Relaxed structures: Im-3m Cr(100) on Cmce KO(010)

5 cells of Cr(100) on 1 of KO(010), with [02-1] along [001]; the film is strained by +1.0% and −2.6% in the plane and +0.9% along its normal. The learned potential PET-MAD placed the film on the substrate, for up to three pairs of terminations. DFT then relaxed up to 6 Å on each side of the interface, with the rest of the substrate held and the rest of the film rigid, and the same atoms of each slab alone.

The slab of Cmce KO(010) alone (24 K and 24 O atoms), relaxed in r2SCAN+rVV10:
48
Lattice="6.4235 0 0 0 6.6636 0 0 0 33.6" pbc="T T F"
K 4.815 1.672 7.279
K 4.81 5.008 7.279
O 0.306 0.004 7.639
O 2.901 3.335 7.636
O 5.886 0.002 8.901
O 3.747 3.333 8.898
K 1.603 1.67 9.237
K 1.606 5.006 9.237
K 4.811 1.672 10.652
K 4.819 5.002 10.652
O 2.767 0 11.061
O 0.442 3.333 11.06
O 3.655 0 12.283
O 5.98 3.332 12.283
K 1.606 1.666 12.77
K 1.606 4.998 12.77
K 4.818 1.666 14.025
K 4.818 4.998 14.025
O 0.443 0 14.512
O 2.768 3.332 14.512
O 5.98 0 15.739
O 3.655 3.332 15.739
K 1.606 1.666 16.226
K 1.606 4.998 16.226
K 4.818 1.666 17.48
K 4.818 4.998 17.48
O 2.768 0 17.967
O 0.443 3.332 17.967
O 3.655 0 19.194
O 5.98 3.332 19.194
K 1.606 1.666 19.681
K 1.606 4.998 19.681
K 4.818 1.666 20.936
K 4.818 4.998 20.936
O 0.443 0 21.423
O 2.768 3.332 21.423
O 3.656 3.329 22.642
O 5.979 6.66 22.642
K 1.626 1.63 23.057
K 1.585 4.961 23.057
K 4.691 1.714 24.48
K 4.942 5.045 24.479
O 0.541 3.144 24.792
O 2.67 6.473 24.791
O 3.407 0.063 26.081
O 6.226 3.393 26.082
K 1.022 1.11 26.331
K 2.183 4.445 26.337

The strained slab of Im-3m Cr(100) alone (40 Cr atoms), relaxed in r2SCAN+rVV10:
40
Lattice="6.4235 0 0 0 6.6636 0 0 0 24" pbc="T T F"
Cr 1.696 0.478 6.799
Cr 4.265 1.811 6.799
Cr 0.411 3.144 6.799
Cr 2.981 4.477 6.799
Cr 5.55 5.809 6.799
Cr 6.192 1.145 8.277
Cr 2.338 2.478 8.277
Cr 4.907 3.81 8.277
Cr 1.053 5.143 8.277
Cr 3.623 6.476 8.277
Cr 1.696 0.478 9.776
Cr 4.265 1.811 9.776
Cr 0.411 3.144 9.776
Cr 2.981 4.477 9.776
Cr 5.55 5.809 9.776
Cr 6.192 1.145 11.261
Cr 2.338 2.478 11.261
Cr 4.907 3.81 11.261
Cr 1.053 5.143 11.261
Cr 3.623 6.476 11.261
Cr 1.696 0.478 12.744
Cr 4.265 1.811 12.744
Cr 0.411 3.144 12.744
Cr 2.981 4.477 12.744
Cr 5.55 5.809 12.744
Cr 6.192 1.145 14.233
Cr 2.338 2.478 14.233
Cr 4.907 3.81 14.233
Cr 1.053 5.143 14.233
Cr 3.623 6.476 14.233
Cr 1.696 0.478 15.722
Cr 4.265 1.811 15.722
Cr 0.411 3.144 15.722
Cr 2.981 4.477 15.722
Cr 5.55 5.809 15.722
Cr 6.192 1.145 17.211
Cr 2.338 2.478 17.211
Cr 4.907 3.81 17.211
Cr 1.053 5.143 17.211
Cr 3.623 6.476 17.211
